Relaxed structures: R-3m Bi2Te2Se(0001) on P63mc CdS(0001)A

4 cells of Bi2Te2Se(0001) on 4 of CdS(0001)A, with [2-1-10] along [11-20]; the film is strained by −3.6% and −3.6% in the plane and +5.0% along its normal. The learned potential PET-MAD placed the film on the substrate, for up to three pairs of terminations. DFT then relaxed up to 6 Å on each side of the interface, with the rest of the substrate held and the rest of the film rigid, and the same atoms of each slab alone.

The interface (24 Bi, 28 Cd, 28 S, 12 Se and 24 Te atoms), relaxed in r2SCAN+rVV10:
116
Lattice="8.2985 0 0 -4.1492 7.1867 0 0 0 67.2" pbc="T T F"
Cd -0.046 2.396 6.579
S 4.141 4.8 7.526
S 1.917 1.288 7.878
S 6.326 1.283 7.87
S -0.015 4.651 7.871
Cd 4.116 2.537 8.541
Cd 2.183 5.931 8.543
Cd -2.21 5.95 8.551
Cd -0.032 2.422 9.28
S 4.149 2.393 11.152
S -2.072 5.99 11.157
S 2.071 5.99 11.154
S 0.004 2.391 11.652
Cd 2.075 1.198 12.075
Cd 6.224 1.198 12.075
Cd 0 4.791 12.075
Cd 4.149 4.791 12.075
S 2.075 1.198 14.616
S 6.224 1.198 14.616
S 0 4.791 14.616
S 4.149 4.791 14.616
Cd 0 2.396 15.456
Cd 4.149 2.396 15.456
Cd -2.075 5.989 15.456
Cd 2.075 5.989 15.456
S 0 2.396 17.996
S 4.149 2.396 17.996
S -2.075 5.989 17.996
S 2.075 5.989 17.996
Cd 2.075 1.198 18.836
Cd 6.224 1.198 18.836
Cd 0 4.791 18.836
Cd 4.149 4.791 18.836
S 2.075 1.198 21.377
S 6.224 1.198 21.377
S 0 4.791 21.377
S 4.149 4.791 21.377
Cd 0 2.396 22.216
Cd 4.149 2.396 22.216
Cd -2.075 5.989 22.216
Cd 2.075 5.989 22.216
S 2.07 5.99 24.707
S -0.026 2.409 24.766
S 4.171 2.411 24.766
S -2.078 5.964 24.767
Cd 2.072 1.201 25.512
Cd 6.219 1.145 25.637
Cd 0.041 4.819 25.635
Cd 4.097 4.821 25.637
S 2.08 1.2 28.087
S 6.229 0.982 28.163
S 0.192 4.9 28.162
S 3.958 4.907 28.163
Cd -0.122 2.47 28.31
Cd 4.284 2.476 28.312
Cd -2.072 5.841 28.311
Te 2.076 5.979 31.399
Te 0.002 2.385 31.501
Te 4.153 2.385 31.5
Te -2.073 5.976 31.502
Bi 2.072 3.625 33.287
Bi 6.221 3.585 33.328
Bi 0.03 7.161 33.288
Bi 4.111 7.16 33.288
Se 2.071 1.19 35.227
Se 6.222 1.19 35.218
Se -0.002 4.783 35.216
Se 4.146 4.784 35.215
Bi -0.007 2.391 37.138
Bi 4.142 2.391 37.138
Bi -2.082 5.985 37.138
Bi 2.067 5.985 37.138
Te 2.068 3.588 38.971
Te 6.217 3.588 38.971
Te -0.007 7.181 38.971
Te 4.142 7.181 38.971
Te 2.067 1.192 42.286
Te 6.216 1.192 42.286
Te -0.007 4.785 42.286
Te 4.142 4.785 42.286
Bi -0.008 2.391 44.12
Bi 4.142 2.391 44.12
Bi -2.082 5.984 44.12
Bi 2.067 5.984 44.12
Se 2.067 3.587 46.047
Se 6.216 3.587 46.047
Se -0.007 7.18 46.047
Se 4.142 7.18 46.047
Bi 2.067 1.193 47.971
Bi 6.216 1.193 47.971
Bi -0.007 4.787 47.971
Bi 4.142 4.787 47.971
Te -0.007 2.39 49.804
Te 4.142 2.39 49.804
Te -2.082 5.983 49.804
Te 2.068 5.983 49.804
Te 2.067 3.587 53.119
Te 6.216 3.587 53.119
Te -0.007 7.181 53.119
Te 4.142 7.181 53.119
Bi 2.067 1.193 54.953
Bi 6.216 1.193 54.953
Bi -0.008 4.786 54.953
Bi 4.142 4.786 54.953
Se -0.007 2.393 56.87
Se 4.142 2.393 56.87
Se -2.082 5.987 56.87
Se 2.067 5.987 56.87
Bi 4.141 0.003 58.794
Bi 8.29 0.003 58.794
Bi 2.066 3.596 58.794
Bi 6.215 3.596 58.794
Te 2.068 1.202 60.624
Te 6.217 1.202 60.624
Te -0.007 4.795 60.624
Te 4.142 4.795 60.624

The strained slab of R-3m Bi2Te2Se(0001) alone (24 Bi, 12 Se and 24 Te atoms), relaxed in r2SCAN+rVV10:
60
Lattice="8.2985 0 0 -4.1492 7.1867 0 0 0 43.2" pbc="T T F"
Te 0.002 2.39 7.023
Te 4.151 2.39 7.023
Te -2.073 5.983 7.023
Te 2.077 5.983 7.023
Bi 2.075 3.589 8.854
Bi 6.225 3.589 8.854
Bi 0.001 7.182 8.854
Bi 4.15 7.182 8.854
Se 2.072 1.19 10.776
Se 6.221 1.19 10.776
Se -0.003 4.783 10.776
Se 4.147 4.783 10.776
Bi -0.008 2.385 12.691
Bi 4.141 2.385 12.691
Bi -2.083 5.979 12.691
Bi 2.066 5.979 12.691
Te 2.067 3.582 14.525
Te 6.216 3.582 14.525
Te -0.008 7.175 14.525
Te 4.141 7.175 14.525
Te 2.066 1.186 17.84
Te 6.215 1.186 17.84
Te -0.009 4.779 17.84
Te 4.141 4.779 17.84
Bi -0.009 2.385 19.673
Bi 4.141 2.385 19.673
Bi -2.083 5.978 19.673
Bi 2.066 5.978 19.673
Se 2.066 3.581 21.6
Se 6.215 3.581 21.6
Se -0.008 7.174 21.6
Se 4.141 7.174 21.6
Bi 2.066 1.187 23.524
Bi 6.215 1.187 23.524
Bi -0.008 4.781 23.524
Bi 4.141 4.781 23.524
Te -0.008 2.384 25.357
Te 4.141 2.384 25.357
Te -2.083 5.977 25.357
Te 2.067 5.977 25.357
Te 2.066 3.581 28.672
Te 6.215 3.581 28.672
Te -0.008 7.175 28.672
Te 4.141 7.175 28.672
Bi 2.066 1.187 30.506
Bi 6.215 1.187 30.506
Bi -0.009 4.78 30.506
Bi 4.141 4.78 30.506
Se -0.008 2.387 32.424
Se 4.141 2.387 32.424
Se -2.083 5.981 32.424
Se 2.066 5.981 32.424
Bi 2.065 3.59 34.347
Bi 6.214 3.59 34.347
Bi -0.009 7.184 34.347
Bi 4.14 7.184 34.347
Te 2.067 1.195 36.177
Te 6.216 1.195 36.177
Te -0.008 4.789 36.177
Te 4.141 4.789 36.177

The interface (24 Bi, 28 Cd, 28 S, 12 Se and 24 Te atoms), relaxed in r2SCAN+rVV10:
116
Lattice="8.2985 0 0 -4.1492 7.1867 0 0 0 67.2" pbc="T T F"
S 2.058 1.144 6.785
S -0.062 4.819 6.787
S 4.183 4.824 6.789
Cd -2.087 5.992 7.746
Cd 0.375 2.621 7.769
Cd 3.745 2.622 7.765
Cd 2.059 5.546 7.765
S -0.014 2.397 10.259
S 4.146 2.396 10.257
S -2.083 5.993 10.311
S 2.067 5.999 10.256
Cd 2.066 1.191 11.092
Cd 6.214 1.201 11.092
Cd -0.017 4.802 11.092
Cd 4.15 4.799 11.092
S 2.075 1.198 13.633
S 6.224 1.198 13.633
S 0 4.791 13.633
S 4.149 4.791 13.633
Cd 0 2.396 14.473
Cd 4.149 2.396 14.473
Cd -2.075 5.989 14.473
Cd 2.075 5.989 14.473
S 0 2.396 17.014
S 4.149 2.396 17.014
S -2.075 5.989 17.014
S 2.075 5.989 17.014
Cd 2.075 1.198 17.853
Cd 6.224 1.198 17.853
Cd 0 4.791 17.853
Cd 4.149 4.791 17.853
S 2.075 1.198 20.394
S 6.224 1.198 20.394
S 0 4.791 20.394
S 4.149 4.791 20.394
Cd 0 2.396 21.234
Cd 4.149 2.396 21.234
Cd -2.075 5.989 21.234
Cd 2.075 5.989 21.234
S 0 2.396 23.774
S 4.149 2.396 23.774
S -2.075 5.989 23.774
S 2.075 5.989 23.774
Cd 6.222 1.19 24.528
Cd 0.006 4.797 24.529
Cd 4.14 4.796 24.522
Cd 2.072 1.2 24.809
S 6.219 1.096 27.034
S 0.087 4.847 27.034
S 4.056 4.846 27.026
S 2.07 1.201 27.458
Cd -0.166 2.492 27.992
Cd 4.306 2.492 27.99
Cd -2.079 5.806 27.989
Cd 2.075 5.99 27.97
S 6.215 3.599 29.421
Te 2.061 5.993 31.103
Te 0.056 2.36 31.38
Te 4.076 2.356 31.376
Te -2.08 6.067 31.377
Bi 6.223 1.172 33.114
Bi 0.018 4.8 33.116
Bi 4.126 4.801 33.103
Bi 2.073 1.195 33.267
Se 6.213 3.596 34.895
Se 2.071 3.635 35.146
Se 4.109 7.164 35.146
Se 0.034 7.164 35.151
Bi 0.005 2.391 37.022
Bi 4.154 2.391 37.022
Bi -2.07 5.984 37.022
Bi 2.079 5.984 37.022
Te 2.079 1.192 38.855
Te 6.228 1.192 38.855
Te 0.004 4.785 38.855
Te 4.153 4.785 38.855
Te -2.071 3.588 42.17
Te 2.078 3.588 42.17
Te -4.146 7.181 42.17
Te 0.003 7.181 42.17
Bi 0.004 2.391 44.004
Bi 4.153 2.391 44.004
Bi -2.07 5.984 44.004
Bi 2.079 5.984 44.004
Se 2.078 1.192 45.931
Se 6.227 1.192 45.931
Se 0.003 4.785 45.931
Se 4.152 4.785 45.931
Bi -2.07 3.588 47.855
Bi 2.079 3.588 47.855
Bi -4.144 7.182 47.855
Bi 0.005 7.182 47.855
Te 0.004 2.39 49.688
Te 4.153 2.39 49.688
Te -2.071 5.983 49.688
Te 2.079 5.983 49.688
Te 2.078 1.192 53.003
Te 6.227 1.192 53.003
Te 0.003 4.785 53.003
Te 4.152 4.785 53.003
Bi -2.07 3.588 54.836
Bi 2.079 3.588 54.836
Bi -4.145 7.182 54.836
Bi 0.004 7.182 54.836
Se 0.007 2.391 56.754
Se 4.156 2.391 56.754
Se -2.068 5.985 56.754
Se 2.081 5.985 56.754
Bi 2.085 1.197 58.678
Bi 6.234 1.197 58.678
Bi 0.011 4.791 58.678
Bi 4.16 4.791 58.678
Te -2.063 3.592 60.508
Te 2.087 3.592 60.508
Te -4.137 7.185 60.508
Te 0.012 7.185 60.508
